Relaxed surfaces of YPd5Tl2 (I4/mmm)

Miller indices refer to the conventional cell with roughly a = 4.2 Å, c = 18.4 Å. A slab's termination, or an adsorbate's site, needn't be the most stable one. Unless it was free, the lattice is the bulk crystal's, which may come from another functional.

A (001) slab (5 Pd, 2 Tl and 1 Y atoms), relaxed in RPBE:
8
Lattice="4.1354 0 0 0 4.1354 0 0 0 23.4502" pbc="T T F"
Tl 0 0 7.663
Pd 2.068 0 9.654
Pd 0 2.068 9.654
Y 0 0 11.725
Pd 2.068 2.068 11.725
Pd 2.068 0 13.797
Pd 0 2.068 13.797
Tl 0 0 15.788

A (001) slab with O added as an adsorbate (1 O, 20 Pd, 8 Tl and 4 Y atoms), relaxed in RPBE with the first 20 atoms held:
33
Lattice="8.2708 0 0 0 8.2708 0 0 0 23.4502" pbc="T T F"
Tl 0 0 6.413
Tl 4.135 0 6.413
Tl 0 4.135 6.413
Tl 4.135 4.135 6.413
Pd 2.068 0 8.404
Pd 6.203 0 8.404
Pd 0 2.068 8.404
Pd 4.135 2.068 8.404
Pd 2.068 4.135 8.404
Pd 6.203 4.135 8.404
Pd 0 6.203 8.404
Pd 4.135 6.203 8.404
Y 0 0 10.475
Y 4.135 0 10.475
Pd 2.068 2.068 10.475
Pd 6.203 2.068 10.475
Y 0 4.135 10.475
Y 4.135 4.135 10.475
Pd 2.068 6.203 10.475
Pd 6.203 6.203 10.475
Pd 2.057 0.006 12.539
Pd 4.179 2.068 12.545
Pd 2.057 4.129 12.539
Pd 8.165 2.068 12.556
Pd 6.199 4.189 12.554
Pd 0.008 6.203 12.571
Pd 4.102 6.203 12.561
Pd 6.199 8.217 12.554
Tl 4.128 0.008 14.547
Tl 4.128 4.128 14.547
O 0.622 2.068 14.552
Tl 8.231 4.262 14.854
Tl 8.231 8.144 14.854

A (001) slab with O added as an adsorbate (1 O, 20 Pd, 8 Tl and 4 Y atoms), relaxed in RPBE with the first 20 atoms held:
33
Lattice="8.2708 0 0 0 8.2708 0 0 0 23.4502" pbc="T T F"
Tl 0 0 6.413
Tl 4.135 0 6.413
Tl 0 4.135 6.413
Tl 4.135 4.135 6.413
Pd 2.068 0 8.404
Pd 6.203 0 8.404
Pd 0 2.068 8.404
Pd 4.135 2.068 8.404
Pd 2.068 4.135 8.404
Pd 6.203 4.135 8.404
Pd 0 6.203 8.404
Pd 4.135 6.203 8.404
Y 0 0 10.475
Y 4.135 0 10.475
Pd 2.068 2.068 10.475
Pd 6.203 2.068 10.475
Y 0 4.135 10.475
Y 4.135 4.135 10.475
Pd 2.068 6.203 10.475
Pd 6.203 6.203 10.475
Pd 4.135 2.068 12.546
Pd 2.062 4.162 12.546
Pd 6.208 4.162 12.546
Pd 2.062 8.244 12.546
Pd 6.209 8.244 12.546
Pd 0 2.068 12.584
Pd 0 6.202 12.567
Pd 4.135 6.204 12.557
Tl 4.135 0.011 14.536
Tl 4.135 4.139 14.538
O 0 2.063 14.717
Tl 0 4.323 14.867
Tl 0 8.075 14.867

A (001) slab with O added as an adsorbate (1 O, 20 Pd, 8 Tl and 4 Y atoms), relaxed in RPBE with the first 20 atoms held:
33
Lattice="8.2708 0 0 0 8.2708 0 0 0 23.4502" pbc="T T F"
Tl 0 0 6.413
Tl 4.135 0 6.413
Tl 0 4.135 6.413
Tl 4.135 4.135 6.413
Pd 2.068 0 8.404
Pd 6.203 0 8.404
Pd 0 2.068 8.404
Pd 4.135 2.068 8.404
Pd 2.068 4.135 8.404
Pd 6.203 4.135 8.404
Pd 0 6.203 8.404
Pd 4.135 6.203 8.404
Y 0 0 10.475
Y 4.135 0 10.475
Pd 2.068 2.068 10.475
Pd 6.203 2.068 10.475
Y 0 4.135 10.475
Y 4.135 4.135 10.475
Pd 2.068 6.203 10.475
Pd 6.203 6.203 10.475
Pd 6.203 0.007 12.54
Pd 6.203 4.128 12.54
Pd 0.007 6.203 12.54
Pd 4.128 6.203 12.54
Pd 2.068 0.018 12.595
Pd 0.018 2.068 12.595
Pd 4.118 2.068 12.595
Pd 2.068 4.118 12.595
O 2.068 2.068 13.624
Tl 4.23 4.23 14.641
Tl 8.176 4.23 14.641
Tl 4.23 8.176 14.641
Tl 8.176 8.176 14.641
